Relaxed structures from a DFT study of one Y atom on free-standing monolayer GaS with one S vacancy in the upper face

They can include metastable forms and reference structures, such as a clean host or a free molecule. Learned potentials proposed many of the starting structures, and made any amorphous part.

A slab (Ga32S31Y, net moment 1 μB), relaxed in r2SCAN+rVV10:
64
Lattice="14.3082 0 0 -7.1541 12.3913 0 0 0 19" pbc="T T F"
S 7.125 12.376 6.75
S -1.788 3.179 6.757
S -5.297 9.257 6.758
S 5.333 9.257 6.804
S 3.527 12.384 6.802
S 7.117 0.009 6.928
S 5.333 3.081 6.922
S 8.922 3.098 6.9
S -3.568 6.203 6.871
S 0.015 6.207 6.887
S 3.565 6.162 6.929
S 7.142 6.181 6.9
S -1.773 9.304 6.887
S 1.793 9.297 6.903
S 3.515 0.008 6.984
S 1.762 3.043 6.985
Ga 12.493 1.084 7.773
Ga 7.184 10.281 7.774
Ga 8.943 1.022 7.938
Ga 10.748 4.131 7.918
Ga 5.355 7.236 7.939
Ga 8.95 7.246 7.918
Ga 3.601 10.343 7.911
Ga 5.319 1.028 8.022
Ga -0.027 4.138 7.965
Ga 3.548 4.095 8.022
Ga 7.124 4.115 7.976
Ga -1.777 7.237 7.951
Ga 1.788 7.23 7.976
Ga -3.585 10.302 7.965
Ga 0 10.327 7.976
Ga 1.656 0.958 8.096
Ga 12.798 1.195 10.177
Ga 7.432 10.488 10.178
Ga 8.949 1.072 10.384
Ga 7.113 4.109 10.415
Ga 0.006 4.156 10.416
Ga 10.735 4.152 10.357
Ga -1.766 7.243 10.392
Ga 1.81 7.241 10.411
Ga 5.401 7.217 10.385
Ga 8.962 7.224 10.358
Ga -3.553 10.321 10.416
Ga 0.02 10.341 10.411
Ga 3.604 10.343 10.359
Ga 5.294 1.019 10.457
Ga 3.527 4.078 10.457
Ga 1.277 0.739 10.568
S -3.566 6.204 11.444
S 7.18 0.017 11.476
S 10.835 0.019 11.461
S 1.72 3.036 11.467
S 5.345 3.087 11.533
S 8.95 3.115 11.46
S 12.49 3.144 11.458
S 0.018 6.226 11.486
S 3.603 6.212 11.477
S 7.172 6.196 11.461
S 8.967 9.247 11.458
S -1.755 9.297 11.487
S 1.838 9.323 11.469
S 5.434 9.379 11.46
S -3.666 12.366 11.467
Y 6.233 11.863 12.25

A slab (Ga32S31Y, net moment 1 μB), relaxed in r2SCAN+rVV10:
64
Lattice="14.3082 0 0 -7.1541 12.3913 0 0 0 19" pbc="T T F"
S 7.162 12.365 6.748
S 1.767 3.17 6.756
S 5.277 9.246 6.753
S 8.957 9.247 6.802
S -3.548 12.375 6.807
S 7.172 0.001 6.927
S 5.367 3.09 6.898
S 8.955 3.073 6.92
S -0.034 6.199 6.887
S 3.547 6.192 6.87
S 7.147 6.172 6.897
S 10.725 6.154 6.928
S -1.811 9.289 6.901
S 1.754 9.295 6.884
S 10.775 0 6.983
S 12.526 3.035 6.984
Ga 1.79 1.076 7.769
Ga 7.105 10.268 7.774
Ga 5.347 1.015 7.938
Ga 3.54 4.12 7.917
Ga 1.758 7.229 7.949
Ga 5.339 7.236 7.914
Ga 8.934 7.228 7.939
Ga -3.62 10.33 7.913
Ga 8.97 1.021 8.02
Ga 0.006 4.13 7.965
Ga 7.165 4.107 7.974
Ga 10.74 4.088 8.021
Ga -1.807 7.223 7.976
Ga -0.018 10.319 7.974
Ga 3.567 10.293 7.961
Ga 12.633 0.95 8.095
Ga 1.482 1.182 10.171
Ga 6.864 10.482 10.178
Ga 5.345 1.063 10.383
Ga -0.026 4.15 10.416
Ga 3.552 4.139 10.356
Ga 7.176 4.102 10.413
Ga -1.827 7.235 10.411
Ga 1.749 7.236 10.39
Ga 5.328 7.214 10.354
Ga 8.886 7.213 10.385
Ga -3.621 10.334 10.362
Ga -0.037 10.333 10.409
Ga 3.537 10.314 10.411
Ga 8.999 1.013 10.455
Ga 10.76 4.074 10.455
Ga 13.017 0.74 10.57
S 3.45 0.015 11.45
S 3.548 6.192 11.442
S 7.113 0.009 11.476
S -1.743 3.035 11.466
S 1.796 3.129 11.455
S 5.339 3.107 11.459
S 8.944 3.081 11.531
S -0.035 6.219 11.486
S 7.116 6.188 11.46
S 10.685 6.209 11.476
S 5.324 9.238 11.452
S -1.852 9.317 11.47
S 1.74 9.291 11.484
S 8.864 9.37 11.473
S 3.652 12.36 11.463
Y -6.251 11.853 12.252

A slab (Ga32S31Y, net moment 1 μB), relaxed in r2SCAN+rVV10:
64
Lattice="14.3082 0 0 -7.1541 12.3913 0 0 0 19" pbc="T T F"
S -6.982 12.263 6.636
S -5.292 9.175 6.773
S -3.46 12.334 6.764
S 1.761 3.139 6.859
S 5.366 3.079 6.938
S 3.558 6.177 6.912
S 7.142 6.156 6.94
S -1.763 9.246 6.921
S 5.292 9.252 6.87
S 12.524 3.04 6.963
S 8.964 3.053 7.045
S 10.743 6.097 7.008
S -0.018 6.152 6.984
S 1.791 9.282 6.986
S 0.065 12.381 7.007
S 3.602 12.367 6.963
Ga 12.715 0.888 7.808
Ga 1.9 1.004 7.814
Ga 7.207 10.208 7.823
Ga -3.586 10.3 7.899
Ga 5.36 0.997 7.981
Ga -0.015 4.073 8.046
Ga 3.55 4.112 7.976
Ga 7.14 4.105 8.036
Ga -1.797 7.204 8.035
Ga 1.784 7.198 8.015
Ga 5.342 7.213 7.98
Ga 8.942 7.202 7.985
Ga -0.012 10.295 8.035
Ga 9.004 0.991 8.113
Ga 10.768 4.05 8.113
Ga 3.591 10.321 8.052
Ga 13.688 0.327 9.918
Ga 1.658 1.135 10.27
Ga 6.966 10.345 10.284
Ga -3.692 10.359 10.347
Ga 5.249 1.02 10.416
Ga 3.552 4.146 10.417
Ga 1.749 7.216 10.446
Ga 5.31 7.189 10.421
Ga 8.866 7.283 10.42
Ga -0.052 4.133 10.504
Ga 7.117 4.117 10.47
Ga -1.847 7.249 10.466
Ga -0.077 10.315 10.466
Ga 3.519 10.32 10.509
Ga 8.909 1.009 10.561
Ga 10.705 4.12 10.561
S 3.389 0.028 11.419
S 8.796 9.392 11.421
S 1.78 3.112 11.495
S 5.311 3.083 11.506
S -0.04 6.228 11.531
S 3.535 6.184 11.528
S 7.111 6.198 11.509
S 10.645 6.247 11.524
S 5.317 9.24 11.502
S -1.917 9.333 11.496
S 1.709 9.259 11.533
S -0.119 12.39 11.522
S 8.895 3.092 11.595
S -1.805 3.3 11.811
S 3.355 12.251 11.82
Y 12.866 0.792 12.364

A slab (Ga32S31Y, net moment 1 μB), relaxed in r2SCAN+rVV10:
64
Lattice="14.3082 0 0 -7.1541 12.3913 0 0 0 19" pbc="T T F"
Y 5.335 11.418 6.408
S 1.804 3.197 7.73
S -3.493 12.369 7.711
S 8.935 9.254 7.847
S -7.043 12.356 7.846
S 5.392 3.105 7.859
S 8.971 3.067 7.921
S 10.729 6.135 7.936
S -0.017 6.199 7.878
S 3.575 6.239 7.851
S 7.163 6.186 7.886
S -1.802 9.283 7.877
S 1.786 9.319 7.922
S 0.034 12.388 7.893
S 12.556 3.017 7.975
S 5.332 9.312 7.97
S 10.79 0.002 8.147
Ga 5.357 1.019 8.918
Ga 2.07 1.198 8.902
Ga 3.579 4.151 8.894
Ga -3.597 10.354 8.906
Ga 0.049 4.133 8.98
Ga 7.174 4.117 8.968
Ga 10.763 4.076 9.044
Ga 5.369 7.123 8.995
Ga -1.799 7.223 8.975
Ga 1.761 7.222 8.965
Ga 8.956 7.22 8.987
Ga -0.042 10.327 8.987
Ga 8.829 1.085 9.11
Ga 7.253 10.283 9.137
Ga 12.723 1.043 9.241
Ga 3.495 10.256 9.195
Ga 1.602 1.218 11.315
Ga 3.586 4.171 11.336
Ga 5.257 1.029 11.365
Ga 0 4.114 11.438
Ga 7.189 4.112 11.406
Ga -1.848 7.234 11.407
Ga 1.726 7.224 11.408
Ga 5.342 7.244 11.436
Ga 8.898 7.279 11.43
Ga -0.105 10.329 11.429
Ga -3.724 10.397 11.353
Ga 13.505 0.68 11.525
Ga 10.813 3.992 11.485
Ga 8.949 0.966 11.554
Ga 3.475 10.343 11.644
Ga 6.847 10.606 11.604
S 3.394 0.073 12.383
S 5.355 3.108 12.407
S 3.545 6.21 12.442
S -1.938 9.324 12.432
S 8.789 9.406 12.425
S -1.665 2.899 12.453
S 8.943 3.081 12.528
S 1.863 3.212 12.476
S -0.06 6.203 12.471
S 7.133 6.188 12.468
S 10.701 6.161 12.457
S 1.637 9.249 12.526
S -0.131 12.388 12.481
S 5.259 9.218 12.592
S 3.543 12.372 12.566

A slab (Ga32S31Y, net moment 1 μB), relaxed in r2SCAN+rVV10:
64
Lattice="14.3082 0 0 -7.1541 12.3913 0 0 0 19" pbc="T T F"
Y 7.148 10.055 6.652
S -4.889 9.067 7.298
S 4.878 9.06 7.285
S -0.001 0.041 7.693
S 1.782 3.052 7.724
S 5.363 3.106 7.697
S 8.943 3.106 7.697
S 12.524 3.054 7.722
S -0.002 6.135 7.697
S 3.534 6.109 7.746
S 10.77 6.112 7.748
S 7.153 6.264 7.698
S -1.711 9.28 7.737
S 1.704 9.279 7.736
S -3.56 12.383 7.723
S -0.002 12.384 7.694
S 3.558 12.382 7.718
Ga 5.305 7.272 8.73
Ga 8.999 7.271 8.734
Ga 5.394 1.046 8.78
Ga 8.912 1.045 8.778
Ga -0.001 4.087 8.815
Ga 3.555 4.072 8.819
Ga 10.751 4.074 8.818
Ga 7.153 4.153 8.753
Ga -1.754 7.193 8.79
Ga 1.75 7.192 8.789
Ga -3.518 10.299 8.766
Ga -0.002 10.345 8.838
Ga 3.516 10.297 8.759
Ga 1.836 1.024 8.866
Ga 12.469 1.025 8.862
Ga 7.149 10.312 9.351
Ga 5.391 1.057 11.219
Ga 8.917 1.056 11.217
Ga 3.562 4.091 11.248
Ga 10.745 4.091 11.247
Ga 7.153 4.189 11.191
Ga -1.766 7.205 11.223
Ga 1.764 7.205 11.221
Ga 5.384 7.415 11.194
Ga 8.922 7.415 11.198
Ga -3.61 10.307 11.242
Ga 3.61 10.307 11.235
Ga 1.696 0.854 11.34
Ga 12.612 0.853 11.336
Ga -0.001 4.066 11.26
Ga -0.001 10.346 11.257
Ga 7.159 11.221 11.559
S 3.611 6.224 12.22
S 10.696 6.223 12.222
S 7.152 6.288 12.193
S 7.154 0.02 12.322
S 1.774 3.015 12.324
S 12.532 3.013 12.322
S 5.394 3.126 12.291
S 8.913 3.125 12.29
S -0.001 6.15 12.315
S -1.788 9.276 12.277
S 1.789 9.277 12.273
S -5.401 9.429 12.348
S 5.402 9.43 12.342
S -3.511 12.381 12.285
S 3.511 12.379 12.281

A slab (Ga32S31Y, net moment 1 μB), relaxed in r2SCAN+rVV10:
64
Lattice="14.3082 0 0 -7.1541 12.3913 0 0 0 19" pbc="T T F"
Y 5.279 11.312 6.348
S -1.783 3.142 7.91
S 5.303 9.233 7.934
S -5.324 9.276 7.907
S 7.043 12.327 7.948
S 3.493 12.371 7.938
S 7.096 0.014 8.004
S 5.325 3.076 8.008
S 8.922 3.106 7.97
S 3.558 6.141 8.003
S -3.565 6.203 7.966
S 0.017 6.192 7.985
S 7.15 6.175 7.969
S -1.784 9.312 7.985
S 1.788 9.295 7.986
S 3.509 0.001 8.082
S 1.754 3.04 8.083
Ga 10.745 4.137 9.033
Ga 8.955 7.238 9.032
Ga 5.311 1.032 9.137
Ga 8.822 1.092 9.089
Ga -0.027 4.14 9.119
Ga 3.549 4.087 9.137
Ga 7.118 4.111 9.062
Ga 5.355 7.097 9.087
Ga -1.77 7.24 9.053
Ga 1.786 7.214 9.077
Ga -3.585 10.3 9.117
Ga -0.015 10.333 9.078
Ga 3.528 10.299 9.122
Ga 1.743 1.007 9.243
Ga 12.446 1.15 9.158
Ga 7.218 10.201 9.154
Ga 9.019 1.042 11.532
Ga 7.113 4.108 11.501
Ga 10.749 4.149 11.472
Ga 8.966 7.235 11.47
Ga -1.745 7.255 11.492
Ga 1.836 7.266 11.515
Ga 5.411 7.293 11.531
Ga 0.054 10.352 11.515
Ga 1.031 0.593 11.564
Ga 5.269 1.005 11.579
Ga 12.874 1.19 11.621
Ga 3.504 4.065 11.579
Ga 0.022 4.157 11.574
Ga -3.546 10.334 11.572
Ga 3.711 10.405 11.556
Ga 7.465 10.552 11.615
S 10.908 0.091 12.523
S 8.948 3.121 12.54
S -3.552 6.211 12.519
S 7.175 6.191 12.538
S 5.531 9.404 12.522
S 7.191 0.021 12.565
S 1.721 3.003 12.561
S 5.348 3.09 12.614
S 3.613 6.222 12.565
S 0.046 6.262 12.582
S -5.264 9.195 12.65
S -1.712 9.304 12.581
S 1.891 9.355 12.551
S -3.7 12.383 12.56
S -1.822 3.238 12.652

A slab (Ga32S31Y, net moment 1 μB), relaxed in r2SCAN+rVV10:
64
Lattice="14.3082 0 0 -7.1541 12.3913 0 0 0 19" pbc="T T F"
S 3.573 0.015 6.621
S 14.267 0.023 6.58
S 8.928 9.287 6.62
S 7.144 0.03 6.748
S 1.738 3.149 6.692
S 5.335 3.125 6.721
S -0.042 6.213 6.71
S 3.54 6.217 6.707
S 7.115 6.208 6.721
S 10.7 6.187 6.748
S -1.798 9.298 6.675
S 1.752 9.32 6.709
S 5.296 9.313 6.692
S 10.74 0.046 6.79
S 8.92 3.111 6.776
S 12.485 3.064 6.793
Ga 1.739 1.029 7.656
Ga -3.604 10.341 7.677
Ga 7.134 10.37 7.656
Ga 5.314 1.046 7.754
Ga 8.947 1.038 7.836
Ga -0.06 4.149 7.795
Ga 7.122 4.149 7.809
Ga 10.729 4.122 7.837
Ga 3.528 4.151 7.776
Ga -1.818 7.248 7.783
Ga 1.748 7.251 7.773
Ga 5.323 7.261 7.776
Ga 8.906 7.265 7.754
Ga -0.033 10.341 7.783
Ga 3.529 10.369 7.794
Ga 12.591 0.989 8.029
Ga 1.569 0.994 10.096
Ga -3.604 10.34 10.111
Ga 7.085 10.533 10.096
Ga 5.31 1.083 10.198
Ga -0.038 4.201 10.236
Ga 3.524 4.156 10.211
Ga 7.11 4.156 10.249
Ga 8.873 7.249 10.198
Ga -1.835 7.261 10.224
Ga 1.74 7.255 10.209
Ga 5.318 7.264 10.211
Ga -0.053 10.349 10.223
Ga 3.493 10.324 10.236
Ga 8.887 1.06 10.276
Ga 10.681 4.161 10.277
Y 12.938 0.783 10.977
S 3.431 0.013 11.198
S 5.349 9.347 11.249
S 8.861 9.409 11.2
S 7.05 0.025 11.305
S 1.737 3.088 11.25
S 5.304 3.121 11.305
S 3.529 6.225 11.291
S 7.104 6.237 11.305
S -0.034 6.261 11.31
S 10.659 6.269 11.305
S -1.868 9.339 11.279
S 1.714 9.289 11.31
S 8.888 3.129 11.351
S -1.812 3.312 11.448
S 3.371 12.303 11.451
Ga -6.09 11.782 12.42

A slab (Ga32S31Y, net moment 1 μB), relaxed in r2SCAN+rVV10:
64
Lattice="14.3082 0 0 -7.1541 12.3913 0 0 0 19" pbc="T T F"
S -6.867 12.223 6.432
S -1.843 3.409 6.662
S 3.28 12.281 6.662
S -5.313 9.242 6.846
S -3.507 12.37 6.846
S 7.097 0.014 6.912
S 1.742 3.103 6.888
S 5.316 3.115 6.904
S 8.884 3.13 6.926
S 0.01 6.228 6.909
S 3.561 6.204 6.94
S 7.113 6.228 6.904
S 10.69 6.237 6.912
S -1.764 9.278 6.872
S 1.765 9.266 6.91
S 5.337 9.329 6.888
Y 12.578 0.998 7.513
Ga 1.795 0.956 7.822
Ga 7.222 10.357 7.824
Ga -3.544 10.306 7.943
Ga 8.886 1.043 7.967
Ga 5.339 1.052 7.985
Ga 3.526 4.125 7.988
Ga -0.053 4.164 7.951
Ga 7.083 4.17 7.984
Ga 10.692 4.174 7.966
Ga -1.799 7.236 7.977
Ga 1.772 7.236 8.009
Ga 8.912 7.24 7.985
Ga 5.343 7.273 7.988
Ga -0.013 10.329 7.976
Ga 3.521 10.353 7.95
Ga 1.566 0.653 10.263
Ga 7.371 10.709 10.266
Ga 5.306 1.046 10.409
Ga 8.891 1.053 10.414
Ga 12.43 1.085 10.441
Ga -0.105 4.072 10.401
Ga 3.484 4.068 10.432
Ga 7.059 4.184 10.422
Ga 10.686 4.165 10.414
Ga -1.789 7.215 10.418
Ga 1.78 7.232 10.431
Ga 5.372 7.337 10.431
Ga 8.9 7.272 10.409
Ga -3.521 10.292 10.39
Ga 0.01 10.331 10.417
Ga 3.575 10.445 10.401
S 1.623 2.837 11.341
S 5.508 9.564 11.339
S 8.865 3.142 11.445
S -5.369 9.353 11.418
S -3.63 12.362 11.417
S 7.094 0.012 11.478
S 5.293 3.102 11.51
S 0 6.152 11.473
S 3.567 6.2 11.482
S 10.69 6.241 11.478
S 7.114 6.255 11.51
S -1.754 9.272 11.498
S 1.826 9.314 11.472
S 10.613 0.045 11.572
S 12.419 3.178 11.572
Ga 14.03 0.171 12.568

A slab (Ga32S31Y, net moment 1 μB), relaxed in r2SCAN+rVV10:
64
Lattice="14.3082 0 0 -7.1541 12.3913 0 0 0 19" pbc="T T F"
S 0.071 0.14 6.934
S -5.21 9.278 6.922
S 3.702 0.02 7.006
S 1.798 3.263 6.968
S -1.703 9.307 7.08
S 7.244 0.036 7.193
S 8.932 3.14 7.199
S 12.492 3.103 7.156
S 5.373 3.179 7.156
S -3.596 6.232 7.188
S 0.005 6.253 7.162
S 3.583 6.288 7.192
S 7.112 6.278 7.194
S 1.808 9.325 7.189
S 10.783 0.046 7.288
S 5.448 9.434 7.879
Ga 1.899 1.172 7.96
Ga -0.024 4.148 8.148
Ga -3.487 10.35 8.119
Ga 7.697 10.627 8.109
Ga 5.413 1.082 8.167
Ga 3.532 4.175 8.192
Ga 10.75 4.155 8.241
Ga -1.787 7.276 8.218
Ga 8.928 7.329 8.204
Ga 0.004 10.35 8.243
Ga 8.999 1.094 8.307
Ga 7.156 4.195 8.257
Ga 1.777 7.271 8.281
Ga 12.675 1.041 8.436
Ga 5.344 7.144 8.419
Ga 3.354 10.492 8.456
Ga 5.671 10.523 10.02
Ga 1.916 0.946 10.374
Ga -6.382 11.172 10.504
Ga 5.421 1.084 10.592
Ga 3.452 4.047 10.645
Ga -0.071 4.109 10.59
Ga 8.837 7.411 10.647
Ga -3.513 10.335 10.58
Ga 7.123 4.209 10.699
Ga 10.646 4.206 10.673
Ga 1.703 7.202 10.727
Ga -1.838 7.255 10.656
Ga -0.079 10.326 10.694
Ga 8.946 1.086 10.757
Ga 5.204 7.075 10.828
Ga 3.206 10.343 10.944
Y 12.916 0.743 11.346
S 3.662 0.04 11.612
S 7.127 0.025 11.739
S 1.635 2.897 11.656
S 5.315 3.129 11.702
S -0.083 6.146 11.719
S 10.62 6.311 11.689
S -5.36 9.485 11.717
S 8.89 3.169 11.795
S -1.868 3.27 11.789
S 3.4 6.039 11.841
S 7.14 6.265 11.808
S 5.057 9.151 11.8
S -1.835 9.296 11.766
S 1.52 9.187 11.935
S 3.355 12.349 12.078

A slab (Ga32S31Y, net moment 1 μB), relaxed in r2SCAN+rVV10:
64
Lattice="14.3082 0 0 -7.1541 12.3913 0 0 0 19" pbc="T T F"
S -0.011 0.079 6.391
S 10.652 0.021 6.459
S -1.762 3.189 6.525
S 5.338 9.327 6.497
S 7.093 0.057 6.614
S 1.799 3.125 6.626
S 5.352 3.135 6.637
S 8.945 3.145 6.588
S -3.571 6.236 6.576
S 3.578 6.237 6.609
S 7.159 6.222 6.566
S 0.002 6.265 6.573
S -5.355 9.329 6.585
S 1.755 9.339 6.565
S -1.812 9.36 6.585
S 3.486 0.082 6.676
Ga 12.49 1.055 7.455
Ga 7.125 10.442 7.494
Ga 8.929 1.063 7.626
Ga 0.035 4.193 7.635
Ga 10.763 4.16 7.634
Ga -1.792 7.29 7.643
Ga 5.385 7.293 7.615
Ga 8.943 7.259 7.638
Ga 3.565 10.374 7.576
Ga 5.294 1.066 7.706
Ga 3.554 4.17 7.69
Ga 7.154 4.168 7.667
Ga 1.784 7.286 7.653
Ga -3.593 10.402 7.672
Ga -0.023 10.375 7.661
Ga 1.628 1.062 7.88
Ga 12.608 0.917 9.895
Ga 7.124 10.785 9.915
Ga 3.565 10.406 10.028
Ga 5.333 1.085 10.147
Ga 8.96 1.067 10.065
Ga 10.798 4.118 10.075
Ga 3.63 4.234 10.129
Ga 7.18 4.155 10.108
Ga 0.043 4.254 10.08
Ga 8.962 7.189 10.073
Ga -1.784 7.296 10.078
Ga 1.81 7.305 10.092
Ga 5.446 7.302 10.05
Ga -3.561 10.376 10.113
Ga -0.006 10.38 10.103
Y 1.198 0.986 10.834
S 8.9 9.301 11.043
S 5.474 9.438 11.029
S 10.792 0.058 11.095
S -1.67 3.012 11.088
S 7.17 0.054 11.172
S 8.992 3.123 11.157
S 5.39 3.155 11.212
S -3.533 6.191 11.158
S 7.172 6.228 11.181
S -0.005 6.302 11.168
S 3.651 6.341 11.155
S -1.782 9.331 11.189
S 1.819 9.372 11.159
S 1.83 3.455 11.345
S -3.56 12.38 11.267
Ga 7.273 10.661 12.609

A slab (Ga32S31Y, net moment 1 μB), relaxed in r2SCAN+rVV10:
64
Lattice="14.3082 0 0 -7.1541 12.3913 0 0 0 19" pbc="T T F"
S 1.769 3.471 7.002
S -3.264 12.189 7.002
S 5.301 9.216 7.118
S 3.477 12.376 7.118
S -1.775 3.171 7.173
S -3.539 6.219 7.22
S -5.297 9.27 7.173
S 7.186 0.01 7.253
S 5.344 3.087 7.304
S 8.962 3.108 7.274
S -0.007 6.246 7.32
S 3.601 6.22 7.253
S 7.171 6.209 7.274
S -1.749 9.264 7.32
S 1.813 9.309 7.28
Y 1.909 1.103 7.925
S 6.858 12.221 8.001
Ga 5.4 0.991 8.342
Ga 8.944 1.02 8.331
Ga 7.169 4.14 8.328
Ga -0.011 4.163 8.338
Ga 3.557 4.183 8.342
Ga 10.757 4.182 8.315
Ga 5.355 7.238 8.331
Ga 9 7.227 8.315
Ga 1.821 7.252 8.35
Ga -3.555 10.302 8.338
Ga 0.036 10.344 8.35
Ga 3.632 10.359 8.295
Ga 12.087 1.238 8.399
Ga -1.789 7.229 8.386
Ga 7.114 9.851 8.399
Ga 0.116 0.068 10.47
Ga 5.415 1.004 10.794
Ga 8.996 1.034 10.774
Ga 12.385 1.249 10.808
Ga 2.219 1.283 10.773
Ga 0.043 4.123 10.814
Ga 7.184 4.149 10.752
Ga 3.576 4.189 10.794
Ga 10.766 4.191 10.765
Ga -1.775 7.238 10.809
Ga 9.012 7.23 10.765
Ga 1.845 7.265 10.78
Ga 5.393 7.276 10.774
Ga 7.273 10.103 10.808
Ga -3.563 10.369 10.814
Ga 0.059 10.358 10.78
Ga 3.685 10.39 10.764
S 5.384 3.11 11.794
S 8.977 3.121 11.81
S 0.05 6.226 11.833
S 7.19 6.216 11.81
S -1.739 9.324 11.833
S 1.869 9.341 11.815
S 7.215 0.017 11.871
S 10.749 0.028 11.911
S -1.793 3.236 11.94
S -3.549 6.213 11.894
S 3.621 6.242 11.871
S -5.249 9.222 11.94
S 5.398 9.297 11.911
S 1.839 3.2 11.998
S -3.465 12.385 11.998

A slab (Ga32S31Y, net moment 1 μB), relaxed in r2SCAN+rVV10:
64
Lattice="14.3082 0 0 -7.1541 12.3913 0 0 0 19" pbc="T T F"
Y 0.473 1.858 6.516
S 1.965 3.777 7.228
S 6.741 12.018 7.267
S -1.636 3.055 7.598
S 3.403 12.332 7.612
S 7.043 0.013 7.734
S 5.403 3.114 7.743
S 8.962 3.099 7.683
S -3.574 6.2 7.709
S 7.166 6.225 7.748
S -0.039 6.315 7.694
S 1.747 9.31 7.697
S -1.857 9.352 7.736
S 3.41 0.086 7.776
S 3.674 6.315 7.808
S 5.355 9.258 7.827
S 8.937 9.301 7.799
Ga 12.412 0.856 8.678
Ga 0.174 4.24 8.704
Ga 5.264 1.048 8.827
Ga 8.873 1.018 8.762
Ga 10.716 4.148 8.761
Ga 3.64 4.214 8.778
Ga 7.193 4.165 8.803
Ga 8.947 7.228 8.847
Ga -1.816 7.288 8.803
Ga 1.791 7.279 8.796
Ga -0.039 10.331 8.801
Ga 3.523 10.311 8.813
Ga 5.429 7.261 8.932
Ga 7.137 10.347 8.877
Ga -3.618 10.398 8.87
Ga 1.579 1.132 8.965
Ga 12.648 0.665 11.146
Ga 0.11 4.004 11.149
Ga 8.946 1.011 11.191
Ga 10.823 4.038 11.204
Ga 3.556 4.059 11.235
Ga 7.196 4.168 11.243
Ga -1.771 7.188 11.228
Ga 1.794 7.202 11.23
Ga 0.001 10.288 11.244
Ga 5.343 1.006 11.266
Ga 5.441 7.301 11.345
Ga 8.945 7.28 11.288
Ga -3.556 10.324 11.319
Ga 3.564 10.292 11.262
Ga 7.145 10.965 11.278
Ga 1.751 0.666 11.389
S 12.636 2.875 12.087
S 0.017 6.076 12.23
S 1.798 2.932 12.285
S 5.397 3.104 12.277
S 8.995 3.08 12.256
S 10.767 6.122 12.268
S 3.588 6.165 12.276
S -1.762 9.228 12.33
S 1.773 9.247 12.329
S 5.426 9.419 12.295
S 8.884 9.389 12.271
S 0.016 12.375 12.281
S 3.553 12.379 12.272
S 7.203 6.196 12.388
S -3.463 12.334 12.484

A slab (Ga32S31Y, net moment 1 μB), relaxed in r2SCAN+rVV10:
64
Lattice="14.3082 0 0 -7.1541 12.3913 0 0 0 19" pbc="T T F"
S 6.701 12.389 6.691
S -1.827 3.325 7.099
S 1.835 3.467 7.115
S 3.339 12.343 7.143
S 8.919 3.137 7.348
S -3.392 12.259 7.306
S 7.105 0.025 7.394
S 5.365 3.111 7.445
S -3.628 6.328 7.41
S -0.011 6.317 7.38
S 3.651 6.303 7.43
S 1.78 9.315 7.396
S 7.165 6.259 7.461
S -1.811 9.319 7.48
S 5.411 9.345 7.499
S -5.403 9.401 7.514
Y 1.565 1.032 7.934
Ga 12.265 1.166 7.995
Ga -0.015 4.211 8.307
Ga 7.102 10.698 8.33
Ga 8.905 1.046 8.401
Ga 10.728 4.205 8.357
Ga 3.561 10.391 8.425
Ga 5.348 1.037 8.522
Ga 3.582 4.208 8.456
Ga 7.171 4.163 8.476
Ga -1.798 7.264 8.502
Ga 1.812 7.272 8.476
Ga 0.005 10.362 8.483
Ga 5.405 7.29 8.568
Ga 8.915 7.315 8.558
Ga -3.582 10.339 8.597
Ga 12.477 1.067 10.424
Ga -6.967 12.152 10.366
Ga 9.008 1.017 10.834
Ga 2.233 1.097 10.795
Ga 0.063 4.071 10.767
Ga 10.796 4.099 10.792
Ga 3.583 4.126 10.898
Ga 7.203 4.11 10.907
Ga -1.74 7.197 10.923
Ga 1.839 7.226 10.909
Ga 0.071 10.325 10.919
Ga 3.652 10.351 10.875
Ga 5.434 0.988 10.964
Ga 5.417 7.178 10.994
Ga 9.001 7.168 11.001
Ga -3.516 10.314 11.065
S -1.721 2.987 11.744
Ga 7.321 10.251 11.675
S 10.877 0.057 11.821
S 9.022 3.076 11.912
S 0.057 6.116 11.915
S 1.804 3.07 11.961
S 5.393 3.092 11.957
S -3.497 6.099 11.98
S 3.597 6.169 12.015
S -1.679 9.253 12.023
S 1.869 9.3 11.972
S 0.112 12.386 11.996
S 7.202 6.14 12.057
S 5.335 9.22 12.124
S -3.443 12.36 12.177
S -5.135 9.105 12.309

A slab (Ga32S31Y, net moment 1 μB), relaxed in r2SCAN+rVV10:
64
Lattice="14.3082 0 0 -7.1541 12.3913 0 0 0 19" pbc="T T F"
S -0.014 0.164 7.04
S 1.797 3.265 7.107
S 3.553 0.009 7.197
S 10.698 0.04 7.233
S -1.803 3.182 7.175
S -3.568 6.216 7.223
S 3.585 6.284 7.248
S -1.763 9.317 7.235
S 7.118 0.035 7.304
S 5.333 3.112 7.292
S 8.923 3.12 7.272
S 7.123 6.199 7.342
S 0.004 6.284 7.254
S -5.369 9.312 7.283
S 1.808 9.347 7.274
S 5.432 9.399 7.41
Ga 1.769 1.19 8.133
Ga 5.287 1.032 8.329
Ga 8.936 1.056 8.349
Ga 12.507 1.116 8.27
Ga -0.01 4.194 8.257
Ga 3.549 4.22 8.302
Ga 10.735 4.162 8.308
Ga 8.942 7.222 8.349
Ga -1.811 7.259 8.321
Ga 1.803 7.285 8.342
Ga -3.566 10.329 8.276
Ga 0.006 10.346 8.343
Ga 7.135 4.113 8.368
Ga 5.366 7.288 8.407
Ga 3.58 10.399 8.362
Ga 7.263 10.688 8.375
Ga 7.19 8.833 9.984
Ga 1.461 1.216 10.55
Ga 12.786 0.916 10.708
Ga -0.027 4.182 10.707
Ga -3.542 10.256 10.71
Ga 5.213 1.007 10.774
Ga 8.936 1.025 10.789
Ga 7.123 4.044 10.8
Ga 10.779 4.051 10.752
Ga 3.529 4.172 10.753
Ga 9.046 6.958 10.789
Ga -1.797 7.231 10.771
Ga 1.792 7.275 10.789
Ga 0.008 10.336 10.781
Ga 3.582 10.397 10.794
Ga 5.294 7.136 10.865
Y 7.56 11.228 11.729
S 7.057 0.018 11.832
S 10.774 0.057 11.824
S -1.73 3.021 11.762
S 1.743 3.136 11.791
S 5.271 3.061 11.848
S -0.003 6.222 11.826
S 5.443 9.393 11.825
S -3.93 12.32 11.758
S 8.95 3.081 11.859
S -3.469 6.075 11.922
S 7.144 6.106 11.882
S -5.215 9.086 11.856
S -1.771 9.304 11.858
S 1.8 9.334 11.875
S 3.503 6.192 11.96
